Relaxed surfaces of Mo3Si4 (I4/mmm)

Miller indices refer to the conventional cell with roughly a = 3.2 Å, c = 19.1 Å. A slab's termination, or an adsorbate's site, needn't be the most stable one. Unless it was free, the lattice is the bulk crystal's, which may come from another functional.

A (001) slab with CO added as an adsorbate (1 C, 12 Mo, 1 O and 16 Si atoms), relaxed in RPBE with the first 16 atoms held:
30
Lattice="6.4229 0 0 0 6.4229 0 0 0 22.7532" pbc="T T F"
Si 0 0 6.138
Si 3.211 0 6.138
Si 0 3.211 6.138
Si 3.211 3.211 6.138
Mo 1.606 1.606 7.387
Mo 4.817 1.606 7.387
Mo 1.606 4.817 7.387
Mo 4.817 4.817 7.387
Si 0 0 8.677
Si 3.211 0 8.677
Si 0 3.211 8.677
Si 3.211 3.211 8.677
Si 1.606 1.606 10.058
Si 4.817 1.606 10.058
Si 1.606 4.817 10.058
Si 4.817 4.817 10.058
Mo 0.004 0.004 11.299
Mo 3.207 0.004 11.299
Mo 0.004 3.207 11.299
Mo 3.207 3.207 11.299
Mo 4.817 4.817 12.895
Mo 4.817 1.605 13.004
Mo 1.606 4.817 13.005
Mo 1.605 1.605 13.411
Si 3.3 3.299 14.084
Si 6.335 3.3 14.084
Si 3.3 6.335 14.085
Si 6.334 6.334 14.085
C 1.606 1.605 15.408
O 1.607 1.605 16.576

A (001) slab with CO added as an adsorbate (1 C, 12 Mo, 1 O and 16 Si atoms), relaxed in RPBE with the first 12 atoms held:
30
Lattice="6.4229 0 0 0 6.4229 0 0 0 22.7532" pbc="T T F"
Si 0 0 6.177
Si 3.211 0 6.177
Si 0 3.211 6.177
Si 3.211 3.211 6.177
Mo 1.606 1.606 7.241
Mo 4.817 1.606 7.241
Mo 1.606 4.817 7.241
Mo 4.817 4.817 7.241
Mo 0 0 8.964
Mo 3.211 0 8.964
Mo 0 3.211 8.964
Mo 3.211 3.211 8.964
Si 1.606 1.606 10.219
Si 4.817 1.606 10.219
Si 1.606 4.817 10.218
Si 4.817 4.817 10.218
Si 0 0 11.535
Si 3.212 0.001 11.579
Si -0.001 3.211 11.579
Si 3.213 3.21 11.589
Mo 1.588 1.589 12.88
Mo 4.836 1.587 12.882
Mo 1.59 4.833 12.877
Mo 4.834 4.835 12.879
Si 3.208 0.001 14.13
Si 0.001 3.214 14.13
Si 3.213 3.21 14.128
Si 0.003 6.422 14.107
C 0.022 6.402 15.986
O 0.027 6.392 17.146

A (001) slab (12 Mo and 16 Si atoms), relaxed in RPBE with the first 16 atoms held:
28
Lattice="6.4229 0 0 0 6.4229 0 0 0 22.7532" pbc="T T F"
Si 0 0 6.138
Si 3.211 0 6.138
Si 0 3.211 6.138
Si 3.211 3.211 6.138
Mo 1.606 1.606 7.387
Mo 4.817 1.606 7.387
Mo 1.606 4.817 7.387
Mo 4.817 4.817 7.387
Si 0 0 8.677
Si 3.211 0 8.677
Si 0 3.211 8.677
Si 3.211 3.211 8.677
Si 1.606 1.606 10.058
Si 4.817 1.606 10.058
Si 1.606 4.817 10.058
Si 4.817 4.817 10.058
Mo 0 0 11.302
Mo 3.211 0 11.302
Mo 0 3.211 11.302
Mo 3.211 3.211 11.302
Mo 1.606 1.606 13.017
Mo 4.817 1.606 13.015
Mo 1.606 4.817 13.015
Mo 4.817 4.817 13.015
Si 0 0 14.081
Si 3.212 0 14.081
Si 0 3.212 14.081
Si 3.212 3.212 14.081
